Relaxed structures: P3121 Te(10-10) on Fm-3m K2PtCl6(111)

6 cells of Te(10-10) on 4 of K2PtCl6(111), with [0001] along [1-21]; the film is strained by +2.0% and −0.6% in the plane and +0.0% along its normal. The learned potential PET-MAD placed the film on the substrate, for up to three pairs of terminations. DFT then relaxed up to 6 Å on each side of the interface, with the rest of the substrate held and the rest of the film rigid, and the same atoms of each slab alone.

The interface (Cl96K32Pt16Te108), relaxed in r2SCAN+rVV10:
252
Lattice="0 11.8332 0 -13.6638 0 0 0 0 57.6" pbc="T T F"
Cl -12.005 0.957 6.903
Cl -8.487 0.953 6.907
Cl -5.173 0.957 6.903
Cl -1.655 0.953 6.907
Cl -10.243 4.003 6.902
Cl -3.411 4.003 6.902
Cl -11.903 6.869 6.907
Cl -8.589 6.874 6.903
Cl -5.071 6.869 6.907
Cl -1.757 6.874 6.903
Cl -13.659 9.92 6.902
Cl -6.827 9.92 6.902
K -13.66 3.939 7.114
K -6.828 3.939 7.114
K -10.244 9.855 7.114
K -3.412 9.855 7.114
Pt -10.241 5.915 8.236
Pt -3.41 5.915 8.236
Pt -13.657 11.832 8.236
Pt -6.825 11.832 8.236
Cl -13.662 1.887 9.61
Cl -6.83 1.887 9.61
Cl -11.876 4.966 9.609
Cl -8.605 4.974 9.609
Cl -5.044 4.966 9.609
Cl -1.773 4.974 9.609
Cl -10.246 7.803 9.61
Cl -3.414 7.803 9.61
Cl -12.021 10.89 9.609
Cl -8.46 10.883 9.609
Cl -5.189 10.89 9.609
Cl -1.628 10.883 9.609
K -10.245 1.972 9.684
K -3.413 1.972 9.684
K -13.661 7.888 9.684
K -6.829 7.888 9.684
K -6.832 0 12.467
K 0 0 12.467
Cl -10.248 0.072 12.518
Cl -3.416 0.072 12.518
Cl -11.893 2.922 12.518
Cl -8.602 2.922 12.518
Cl -5.061 2.922 12.518
Cl -1.771 2.922 12.518
K -10.248 5.917 12.467
K -3.416 5.917 12.467
Cl -6.832 5.989 12.518
Cl 0 5.989 12.518
Cl -12.018 8.839 12.518
Cl -8.477 8.839 12.518
Cl -5.187 8.839 12.518
Cl -1.645 8.839 12.518
Pt -10.248 1.972 13.862
Pt -3.416 1.972 13.862
Pt -6.832 7.889 13.862
Pt 0 7.889 13.862
Cl -11.893 1.022 15.205
Cl -8.602 1.022 15.205
Cl -5.061 1.022 15.205
Cl -1.771 1.022 15.205
Cl -10.248 3.872 15.205
Cl -3.416 3.872 15.205
Cl -12.018 6.939 15.205
Cl -8.477 6.939 15.205
Cl -5.187 6.939 15.205
Cl -1.645 6.939 15.205
Cl -6.832 9.789 15.205
Cl 0 9.789 15.205
K -6.832 3.944 15.256
K 0 3.944 15.256
K -10.248 9.861 15.256
K -3.416 9.861 15.256
K -10.248 1.972 18.045
K -3.416 1.972 18.045
K -6.832 7.889 18.045
K 0 7.889 18.045
Cl -6.832 2.045 18.097
Cl 0 2.045 18.097
Cl -12.018 4.894 18.097
Cl -8.477 4.894 18.097
Cl -5.187 4.894 18.097
Cl -1.645 4.894 18.097
Cl -10.248 7.961 18.097
Cl -3.416 7.961 18.097
Cl -11.893 10.811 18.097
Cl -8.602 10.811 18.097
Cl -5.061 10.811 18.097
Cl -1.771 10.811 18.097
Pt -6.832 3.944 19.44
Pt 0 3.944 19.44
Pt -10.248 9.861 19.44
Pt -3.416 9.861 19.44
K -6.832 0 20.834
K 0 0 20.834
Cl -12.018 2.994 20.783
Cl -8.477 2.994 20.783
Cl -5.187 2.994 20.783
Cl -1.645 2.994 20.783
Cl -6.832 5.844 20.783
Cl 0 5.844 20.783
K -10.248 5.917 20.834
K -3.416 5.917 20.834
Cl -11.893 8.911 20.783
Cl -8.602 8.911 20.783
Cl -5.061 8.911 20.783
Cl -1.771 8.911 20.783
Cl -10.248 11.761 20.783
Cl -3.416 11.761 20.783
K -0.01 3.933 23.619
K -6.809 3.967 23.618
Cl -10.202 4.058 23.638
K -10.261 9.873 23.601
K -3.418 9.854 23.624
Cl -0.01 9.939 23.619
Cl -12.037 0.959 23.678
Cl -8.437 1.023 23.652
Cl -5.157 0.954 23.703
Cl -1.641 0.956 23.686
Cl -3.45 4.032 23.676
Cl -11.906 6.849 23.678
Cl -8.631 6.943 23.681
Cl -5.046 6.912 23.715
Cl -1.774 6.851 23.683
Cl -6.85 9.984 23.673
Pt -6.835 0.046 25.039
Pt -10.243 5.93 25.03
Pt -0.005 11.807 25.025
Pt -3.412 5.924 25.057
K -10.267 1.966 26.143
K -13.649 7.836 26.127
K -3.372 1.928 26.187
K -6.861 7.916 26.219
Cl -11.861 4.89 26.35
Cl -8.55 5.009 26.325
Cl -12.002 10.823 26.313
Cl -1.659 10.826 26.339
Cl -8.549 10.956 26.318
Cl -13.653 1.83 26.429
Cl -6.817 1.937 26.397
Cl -1.76 4.919 26.367
Cl -5.091 5.01 26.382
Cl -10.288 7.805 26.412
Cl -3.381 7.798 26.434
Cl -5.222 10.876 26.392
Te -13.484 3.612 29.344
Te -8.872 9.452 29.314
Te -4.436 3.546 29.371
Te -8.983 3.559 29.384
Te -13.57 9.506 29.404
Te -4.397 9.509 29.383
Te -2.691 5.543 30.274
Te -11.798 5.605 30.326
Te -7.246 5.567 30.278
Te -11.785 11.486 30.275
Te -7.21 11.474 30.298
Te -2.698 11.514 30.316
Te -13.563 1.611 31.317
Te -9.021 7.523 31.342
Te -4.464 7.496 31.342
Te -9.022 1.582 31.358
Te -4.493 1.611 31.394
Te -13.61 7.531 31.386
Te -11.33 3.577 33.168
Te -6.784 3.575 33.176
Te -2.221 3.573 33.164
Te -11.329 9.491 33.17
Te -6.776 9.49 33.165
Te -2.229 9.494 33.178
Te -9.554 5.536 34.184
Te -4.999 5.536 34.184
Te -0.444 5.536 34.184
Te -9.554 11.452 34.184
Te -4.999 11.452 34.184
Te -0.444 11.452 34.184
Te -11.316 1.597 35.214
Te -6.762 1.597 35.214
Te -2.207 1.597 35.214
Te -11.316 7.513 35.214
Te -6.762 7.513 35.214
Te -2.207 7.513 35.214
Te -13.609 3.565 37.026
Te -9.055 3.565 37.026
Te -4.5 3.565 37.026
Te -13.609 9.482 37.026
Te -9.055 9.482 37.026
Te -4.5 9.482 37.026
Te -11.831 5.536 38.052
Te -7.276 5.536 38.052
Te -2.722 5.536 38.052
Te -11.831 11.452 38.052
Te -7.276 11.452 38.052
Te -2.722 11.452 38.052
Te -13.594 1.597 39.083
Te -9.039 1.597 39.083
Te -4.484 1.597 39.083
Te -13.594 7.513 39.083
Te -9.039 7.513 39.083
Te -4.484 7.513 39.083
Te -11.332 3.565 40.894
Te -6.777 3.565 40.894
Te -2.223 3.565 40.894
Te -11.332 9.482 40.894
Te -6.777 9.482 40.894
Te -2.223 9.482 40.894
Te -9.554 5.536 41.921
Te -4.999 5.536 41.921
Te -0.444 5.536 41.921
Te -9.554 11.452 41.921
Te -4.999 11.452 41.921
Te -0.444 11.452 41.921
Te -11.316 1.597 42.951
Te -6.762 1.597 42.951
Te -2.207 1.597 42.951
Te -11.316 7.513 42.951
Te -6.762 7.513 42.951
Te -2.207 7.513 42.951
Te -13.609 3.565 44.763
Te -9.055 3.565 44.763
Te -4.5 3.565 44.763
Te -13.609 9.482 44.763
Te -9.055 9.482 44.763
Te -4.5 9.482 44.763
Te -11.831 5.536 45.789
Te -7.276 5.536 45.789
Te -2.722 5.536 45.789
Te -11.831 11.452 45.789
Te -7.276 11.452 45.789
Te -2.722 11.452 45.789
Te -13.605 1.592 46.798
Te -9.05 1.592 46.798
Te -4.496 1.592 46.798
Te -13.605 7.509 46.798
Te -9.05 7.509 46.798
Te -4.496 7.509 46.798
Te -11.338 3.595 48.665
Te -6.783 3.595 48.665
Te -2.228 3.595 48.665
Te -11.338 9.512 48.665
Te -6.783 9.512 48.665
Te -2.228 9.512 48.665
Te -9.573 5.549 49.771
Te -5.019 5.549 49.771
Te -0.464 5.549 49.771
Te -9.573 11.466 49.771
Te -5.019 11.466 49.771
Te -0.464 11.466 49.771
Te -11.255 1.633 50.685
Te -6.701 1.633 50.685
Te -2.146 1.633 50.685
Te -11.255 7.549 50.685
Te -6.701 7.549 50.685
Te -2.146 7.549 50.685

The strained slab of P3121 Te(10-10) alone (Te108), relaxed in r2SCAN+rVV10:
108
Lattice="0 11.8332 0 -13.6638 0 0 0 0 34.56" pbc="T T F"
Te -13.576 3.539 6.617
Te -9.022 3.539 6.616
Te -4.468 3.539 6.616
Te -13.576 9.456 6.617
Te -9.021 9.455 6.616
Te -4.467 9.455 6.616
Te -11.877 5.534 7.559
Te -7.323 5.534 7.558
Te -2.769 5.534 7.558
Te -11.877 11.451 7.558
Te -7.323 11.451 7.558
Te -2.768 11.451 7.558
Te -13.648 1.582 8.618
Te -9.094 1.581 8.619
Te -4.54 1.582 8.618
Te -13.648 7.499 8.619
Te -9.094 7.498 8.618
Te -4.54 7.498 8.618
Te -11.38 3.578 10.464
Te -6.825 3.577 10.464
Te -2.271 3.577 10.464
Te -11.38 9.494 10.464
Te -6.825 9.494 10.464
Te -2.271 9.494 10.464
Te -9.609 5.547 11.478
Te -5.054 5.547 11.478
Te -0.5 5.547 11.478
Te -9.609 11.463 11.478
Te -5.054 11.463 11.478
Te -0.5 11.463 11.478
Te -11.371 1.607 12.508
Te -6.817 1.607 12.508
Te -2.262 1.607 12.508
Te -11.371 7.524 12.508
Te -6.817 7.524 12.508
Te -2.262 7.524 12.508
Te -9.11 3.576 14.32
Te -4.555 3.576 14.32
Te -0.001 3.576 14.32
Te -9.11 9.492 14.32
Te -4.555 9.492 14.32
Te -0.001 9.492 14.32
Te -11.886 5.547 15.346
Te -7.332 5.547 15.346
Te -2.777 5.547 15.346
Te -11.886 11.463 15.346
Te -7.332 11.463 15.346
Te -2.777 11.463 15.346
Te -13.649 1.607 16.377
Te -9.094 1.607 16.377
Te -4.54 1.607 16.377
Te -13.649 7.524 16.377
Te -9.094 7.524 16.377
Te -4.54 7.524 16.377
Te -11.387 3.576 18.188
Te -6.832 3.576 18.188
Te -2.278 3.576 18.188
Te -11.387 9.492 18.188
Te -6.832 9.492 18.188
Te -2.278 9.492 18.188
Te -9.609 5.547 19.215
Te -5.054 5.547 19.215
Te -0.5 5.547 19.215
Te -9.609 11.463 19.215
Te -5.054 11.463 19.215
Te -0.5 11.463 19.215
Te -11.371 1.607 20.245
Te -6.817 1.607 20.245
Te -2.262 1.607 20.245
Te -11.371 7.524 20.245
Te -6.817 7.524 20.245
Te -2.262 7.524 20.245
Te -9.11 3.576 22.057
Te -4.555 3.576 22.057
Te -0.001 3.576 22.057
Te -9.11 9.492 22.057
Te -4.555 9.492 22.057
Te -0.001 9.492 22.057
Te -11.886 5.547 23.083
Te -7.332 5.547 23.083
Te -2.777 5.547 23.083
Te -11.886 11.463 23.083
Te -7.332 11.463 23.083
Te -2.777 11.463 23.083
Te -13.66 1.603 24.092
Te -9.106 1.603 24.092
Te -4.551 1.603 24.092
Te -13.66 7.52 24.092
Te -9.106 7.52 24.092
Te -4.551 7.52 24.092
Te -11.393 3.606 25.959
Te -6.838 3.606 25.959
Te -2.284 3.606 25.959
Te -11.393 9.523 25.959
Te -6.838 9.523 25.959
Te -2.284 9.523 25.959
Te -9.628 5.56 27.065
Te -5.074 5.56 27.065
Te -0.519 5.56 27.065
Te -9.628 11.477 27.065
Te -5.074 11.477 27.065
Te -0.519 11.477 27.065
Te -11.311 1.643 27.979
Te -6.756 1.643 27.979
Te -2.201 1.643 27.979
Te -11.311 7.56 27.979
Te -6.756 7.56 27.979
Te -2.201 7.56 27.979
